Relaxed surfaces of PtPd2Se (Cmcm)

Miller indices refer to the conventional cell with roughly a = 7.7 Å, b = 5.5 Å, c = 6.3 Å. A slab's termination, or an adsorbate's site, needn't be the most stable one. Unless it was free, the lattice is the bulk crystal's, which may come from another functional.

A (001) slab (16 Pd, 8 Pt and 8 Se atoms), relaxed in RPBE with the first 14 atoms held:
32
Lattice="4.7833 0 0 -1.7269 9.0652 0 0 0 27.5105" pbc="T T F"
Pd 2.543 0.559 12.101
Pd 0.186 2.301 12.101
Se 2.572 3.08 12.101
Pd -0.712 5.091 12.101
Pd 1.715 6.834 12.101
Se -0.683 7.612 12.101
Pt 0 0 13.755
Pt 1.528 4.533 13.755
Se 3.74 1.453 15.409
Pd 1.342 2.231 15.409
Pd 3.768 3.974 15.409
Se 0.485 5.986 15.409
Pd 2.87 6.764 15.409
Pd 0.513 8.507 15.409
Se 3.098 2.227 7.476
Pt 4.503 0.443 8.006
Se 0.538 5.828 8.533
Pd 2.965 6.672 8.964
Pd 0.524 8.276 9.02
Pd 3.977 3.673 9.219
Pd 1.597 1.93 9.318
Pt 1.574 4.588 10.414
Pt 3.017 8.971 10.511
Pt 1.568 4.627 17
Pt 3.01 9.01 17.097
Pd -0.069 2.603 18.193
Pd 2.335 0.86 18.291
Pd -0.722 5.322 18.491
Pd 1.62 6.926 18.546
Se -0.737 7.769 18.978
Pt 1.808 4.089 19.504
Se 3.214 2.305 20.035

A (001) slab (16 Pd, 8 Pt and 8 Se atoms), relaxed in RPBE with the first 17 atoms held:
32
Lattice="4.7833 0 0 -1.7269 9.0652 0 0 0 27.5105" pbc="T T F"
Se 3.098 2.227 6.226
Pt 4.503 0.443 6.756
Se 0.538 5.828 7.283
Pd 2.965 6.672 7.714
Pd 0.524 8.276 7.77
Pd 3.977 3.673 7.969
Pd 1.597 1.93 8.068
Pt 1.574 4.588 9.164
Pt 3.017 8.971 9.261
Pd 2.543 0.559 10.851
Pd 0.186 2.301 10.851
Se 2.572 3.08 10.851
Pd -0.712 5.091 10.851
Pd 1.715 6.834 10.851
Se -0.683 7.612 10.851
Pt 0 0 12.505
Pt 1.528 4.533 12.505
Se 0.349 6.126 13.907
Se 3.728 1.519 14.114
Pd 3.671 4.066 14.314
Pd 2.766 6.914 14.258
Pd 1.315 2.363 14.45
Pd 0.384 8.636 14.366
Pt 1.334 4.887 15.697
Pt 4.591 0.136 15.94
Pd -0.259 2.817 17.005
Pd 2.176 1.081 17.078
Pd -0.953 5.567 17.148
Pd 1.381 7.165 17.256
Se -0.938 7.954 17.836
Pt 1.572 4.401 18.219
Se 2.948 2.609 18.795

A (001) slab with O added as an adsorbate (1 O, 32 Pd, 16 Pt and 16 Se atoms), relaxed in RPBE with the first 34 atoms held:
65
Lattice="3.0565 9.0652 0 -9.5666 0 0 0 0 27.5105" pbc="T T F"
Se -6.469 2.227 6.226
Se -1.686 2.227 6.226
Pt -5.063 0.443 6.756
Pt -0.28 0.443 6.756
Se -4.245 5.828 7.283
Se 0.538 5.828 7.283
Pd -6.602 6.672 7.714
Pd -1.819 6.672 7.714
Pd -4.259 8.276 7.77
Pd 0.524 8.276 7.77
Pd -5.59 3.673 7.969
Pd -0.806 3.673 7.969
Pd -7.969 1.93 8.068
Pd -3.186 1.93 8.068
Pt -7.992 4.588 9.164
Pt -3.209 4.588 9.164
Pt -1.766 8.971 9.261
Pt 3.017 8.971 9.261
Pd -7.023 0.559 10.851
Pd -2.24 0.559 10.851
Pd -4.597 2.301 10.851
Pd 0.186 2.301 10.851
Se -6.995 3.08 10.851
Se -2.212 3.08 10.851
Pd -5.495 5.091 10.851
Pd -0.712 5.091 10.851
Pd -3.069 6.834 10.851
Pd 1.715 6.834 10.851
Se -5.467 7.612 10.851
Se -0.683 7.612 10.851
Pt -4.783 0 12.505
Pt 0 0 12.505
Pt -3.255 4.533 12.505
Pt 1.528 4.533 12.505
Se -4.42 6.104 13.935
Se 0.368 6.06 14.008
Se -5.882 1.52 14.083
Se -1.075 1.479 14.129
Pd -6.812 6.867 14.237
Pd -2.009 6.895 14.222
Pd -1.101 4.033 14.33
Pd -5.898 4.056 14.327
Pd -3.487 2.346 14.369
Pd -4.433 8.614 14.373
Pd 0.364 8.602 14.357
Pd -8.277 2.346 14.455
Pt -3.401 4.876 15.719
Pt 1.375 4.816 15.802
Pt -5.025 0.124 15.89
Pt -0.284 0.044 15.961
Pd -5.023 2.808 16.919
Pd -2.664 1.133 17.017
Pd -0.305 2.783 17.002
Pd -7.457 1.017 17.09
Pd -5.752 5.559 17.13
Pd -1.018 5.528 17.204
Pd -3.442 7.171 17.276
Pd 1.389 7.138 17.4
Se -1.018 8.018 17.799
Se -5.737 7.947 17.855
Pt -7.766 3.999 18.335
Pt -3.3 4.417 18.258
O 0.641 5.556 18.603
Se -6.311 2.22 18.842
Se -1.919 2.609 18.782

A (001) slab with O added as an adsorbate (1 O, 32 Pd, 16 Pt and 16 Se atoms), relaxed in RPBE with the first 34 atoms held:
65
Lattice="3.0565 9.0652 0 -9.5666 0 0 0 0 27.5105" pbc="T T F"
Se -6.469 2.227 6.226
Se -1.686 2.227 6.226
Pt -5.063 0.443 6.756
Pt -0.28 0.443 6.756
Se -4.245 5.828 7.283
Se 0.538 5.828 7.283
Pd -6.602 6.672 7.714
Pd -1.819 6.672 7.714
Pd -4.259 8.276 7.77
Pd 0.524 8.276 7.77
Pd -5.59 3.673 7.969
Pd -0.806 3.673 7.969
Pd -7.969 1.93 8.068
Pd -3.186 1.93 8.068
Pt -7.992 4.588 9.164
Pt -3.209 4.588 9.164
Pt -1.766 8.971 9.261
Pt 3.017 8.971 9.261
Pd -7.023 0.559 10.851
Pd -2.24 0.559 10.851
Pd -4.597 2.301 10.851
Pd 0.186 2.301 10.851
Se -6.995 3.08 10.851
Se -2.212 3.08 10.851
Pd -5.495 5.091 10.851
Pd -0.712 5.091 10.851
Pd -3.069 6.834 10.851
Pd 1.715 6.834 10.851
Se -5.467 7.612 10.851
Se -0.683 7.612 10.851
Pt -4.783 0 12.505
Pt 0 0 12.505
Pt -3.255 4.533 12.505
Pt 1.528 4.533 12.505
Se 0.232 6.062 13.907
Se -4.497 6.02 14.018
Pd -5.838 3.922 14.094
Pd -1.072 3.91 14.139
Se -1.105 1.36 14.174
Pd -8.261 2.166 14.191
Pd -3.492 2.233 14.209
Pd -6.908 6.83 14.175
Pd -2.12 6.859 14.157
Se -5.832 1.319 14.298
Pd -4.513 8.497 14.494
Pd 0.237 8.513 14.536
Pt 1.256 4.662 15.548
Pt -3.291 4.681 15.645
Pt 2.707 8.998 16.024
Pt -2.061 8.903 16.158
Pd -6.467 2.717 16.511
Pd -5.912 5.484 16.714
Pd -2.752 1.223 16.892
Pd 0.095 2.473 16.997
Pd 1.073 6.99 17.14
Pd -1.063 5.061 17.278
Pd -3.524 6.757 17.417
Pd -7.532 0.434 17.505
Pt -4.221 3.544 17.785
Se -5.995 7.606 17.925
Se -1.203 7.514 17.971
Pt -7.99 4.415 18.211
Se -1.917 3.001 18.351
Se -6.93 2.414 18.974
O -5.235 2.762 19.423

A (001) slab with O added as an adsorbate (1 O, 32 Pd, 16 Pt and 16 Se atoms), relaxed in RPBE with the first 34 atoms held:
65
Lattice="3.0565 9.0652 0 -9.5666 0 0 0 0 27.5105" pbc="T T F"
Se -6.469 2.227 6.226
Se -1.686 2.227 6.226
Pt -5.063 0.443 6.756
Pt -0.28 0.443 6.756
Se -4.245 5.828 7.283
Se 0.538 5.828 7.283
Pd -6.602 6.672 7.714
Pd -1.819 6.672 7.714
Pd -4.259 8.276 7.77
Pd 0.524 8.276 7.77
Pd -5.59 3.673 7.969
Pd -0.806 3.673 7.969
Pd -7.969 1.93 8.068
Pd -3.186 1.93 8.068
Pt -7.992 4.588 9.164
Pt -3.209 4.588 9.164
Pt -1.766 8.971 9.261
Pt 3.017 8.971 9.261
Pd -7.023 0.559 10.851
Pd -2.24 0.559 10.851
Pd -4.597 2.301 10.851
Pd 0.186 2.301 10.851
Se -6.995 3.08 10.851
Se -2.212 3.08 10.851
Pd -5.495 5.091 10.851
Pd -0.712 5.091 10.851
Pd -3.069 6.834 10.851
Pd 1.715 6.834 10.851
Se -5.467 7.612 10.851
Se -0.683 7.612 10.851
Pt -4.783 0 12.505
Pt 0 0 12.505
Pt -3.255 4.533 12.505
Pt 1.528 4.533 12.505
Se 0.446 6.135 13.912
Pd 0.642 8.586 13.894
Se -5.89 1.609 14.019
Pd -5.854 4.212 14.006
Pd -1.969 6.734 14.043
Pd -3.377 2.223 14.096
Pd -0.927 3.991 14.066
Se -0.897 1.513 14.187
Se -4.324 6.103 14.235
Pd -4.463 8.752 14.517
Pd -6.633 7.011 14.772
Pd -8.043 2.544 15.053
Pt -1.59 9.001 15.559
Pt -3.216 4.539 15.722
Pt 1.169 5.155 15.929
Pd -5.302 2.604 16.218
Pt -0.068 0.459 16.286
Pd 0.766 7.755 16.635
Pd -0.461 3.263 17.015
Pd -6.913 0.684 17.235
Pd -1.276 5.922 17.189
O -1.819 0.531 17.373
Pd -2.925 2.215 17.428
Pd -3.883 6.992 17.507
Pt -7.384 3.454 17.715
Pd -6.595 6.257 17.665
Se -1.806 8.257 17.83
Pt -4.478 4.387 18.136
Se -5.675 8.456 18.34
Se -2.102 4.159 18.709
Se -6.421 4.618 19.532

A (001) slab (32 Pd, 16 Pt and 16 Se atoms), relaxed in RPBE with the first 34 atoms held:
64
Lattice="3.0565 9.0652 0 -9.5666 0 0 0 0 27.5105" pbc="T T F"
Se -6.469 2.227 6.226
Se -1.686 2.227 6.226
Pt -5.063 0.443 6.756
Pt -0.28 0.443 6.756
Se -4.245 5.828 7.283
Se 0.538 5.828 7.283
Pd -6.602 6.672 7.714
Pd -1.819 6.672 7.714
Pd -4.259 8.276 7.77
Pd 0.524 8.276 7.77
Pd -5.59 3.673 7.969
Pd -0.806 3.673 7.969
Pd -7.969 1.93 8.068
Pd -3.186 1.93 8.068
Pt -7.992 4.588 9.164
Pt -3.209 4.588 9.164
Pt -1.766 8.971 9.261
Pt 3.017 8.971 9.261
Pd -7.023 0.559 10.851
Pd -2.24 0.559 10.851
Pd -4.597 2.301 10.851
Pd 0.186 2.301 10.851
Se -6.995 3.08 10.851
Se -2.212 3.08 10.851
Pd -5.495 5.091 10.851
Pd -0.712 5.091 10.851
Pd -3.069 6.834 10.851
Pd 1.715 6.834 10.851
Se -5.467 7.612 10.851
Se -0.683 7.612 10.851
Pt -4.783 0 12.505
Pt 0 0 12.505
Pt -3.255 4.533 12.505
Pt 1.528 4.533 12.505
Se -4.438 6.116 13.914
Se 0.344 6.117 13.913
Se -5.838 1.509 14.122
Se -1.054 1.509 14.122
Pd -6.806 6.898 14.24
Pd -2.022 6.9 14.244
Pd -5.89 4.055 14.307
Pd -1.108 4.055 14.306
Pd -8.25 2.35 14.444
Pd -3.467 2.351 14.445
Pd -4.394 8.625 14.356
Pd 0.388 8.625 14.355
Pt -3.442 4.872 15.695
Pt 1.341 4.873 15.693
Pt -4.971 0.112 15.937
Pt -0.188 0.108 15.936
Pd -5.035 2.79 17.002
Pd -0.253 2.791 16.995
Pd -7.386 1.054 17.076
Pd -2.6 1.052 17.075
Pd -5.723 5.539 17.161
Pd -0.941 5.543 17.156
Pd -3.39 7.139 17.264
Pd 1.394 7.137 17.265
Se -5.711 7.932 17.832
Se -0.927 7.935 17.833
Pt -7.99 4.372 18.213
Pt -3.2 4.37 18.214
Se -6.612 2.582 18.791
Se -1.824 2.578 18.79

A (001) slab with OH added as an adsorbate (1 H, 1 O, 32 Pd, 16 Pt and 16 Se atoms), relaxed in RPBE with the first 34 atoms held:
66
Lattice="3.0565 9.0652 0 -9.5666 0 0 0 0 27.5105" pbc="T T F"
Se -6.469 2.227 6.226
Se -1.686 2.227 6.226
Pt -5.063 0.443 6.756
Pt -0.28 0.443 6.756
Se -4.245 5.828 7.283
Se 0.538 5.828 7.283
Pd -6.602 6.672 7.714
Pd -1.819 6.672 7.714
Pd -4.259 8.276 7.77
Pd 0.524 8.276 7.77
Pd -5.59 3.673 7.969
Pd -0.806 3.673 7.969
Pd -7.969 1.93 8.068
Pd -3.186 1.93 8.068
Pt -7.992 4.588 9.164
Pt -3.209 4.588 9.164
Pt -1.766 8.971 9.261
Pt 3.017 8.971 9.261
Pd -7.023 0.559 10.851
Pd -2.24 0.559 10.851
Pd -4.597 2.301 10.851
Pd 0.186 2.301 10.851
Se -6.995 3.08 10.851
Se -2.212 3.08 10.851
Pd -5.495 5.091 10.851
Pd -0.712 5.091 10.851
Pd -3.069 6.834 10.851
Pd 1.715 6.834 10.851
Se -5.467 7.612 10.851
Se -0.683 7.612 10.851
Pt -4.783 0 12.505
Pt 0 0 12.505
Pt -3.255 4.533 12.505
Pt 1.528 4.533 12.505
Se -5.729 1.551 14.146
Se -0.865 1.559 14.146
Pd -5.806 4.189 14.089
Se 0.559 6.117 14.063
Pd 0.528 8.699 14.084
Pd -3.321 2.382 14.177
Pd -0.948 4.091 14.154
Se -4.199 6.071 14.207
Pd -1.843 6.874 14.254
Pd -4.321 8.648 14.345
Pd -6.662 6.968 14.421
Pd -8.068 2.486 14.586
Pt -4.887 0.031 15.954
Pt -2.996 4.786 15.962
Pt 1.44 4.944 15.964
Pt -0.082 0.259 16.087
Pd -5.024 2.799 16.388
Pd 0.753 7.709 16.696
Pd -2.544 1.469 16.774
Pd -7.228 1.274 17.095
Pd -0.047 2.929 17.077
Pd -6.346 6.539 17.249
Pd -3.578 7.212 17.389
Pd -0.913 5.585 17.619
Se -2.295 3.547 18.044
Se -1.289 7.988 18.022
Pt -4.572 4.752 18.181
Se -5.494 8.576 18.194
Pt -7.591 4.312 18.576
Se -5.915 2.697 18.675
O 0.551 5.611 19.305
H 0.951 6.501 19.331
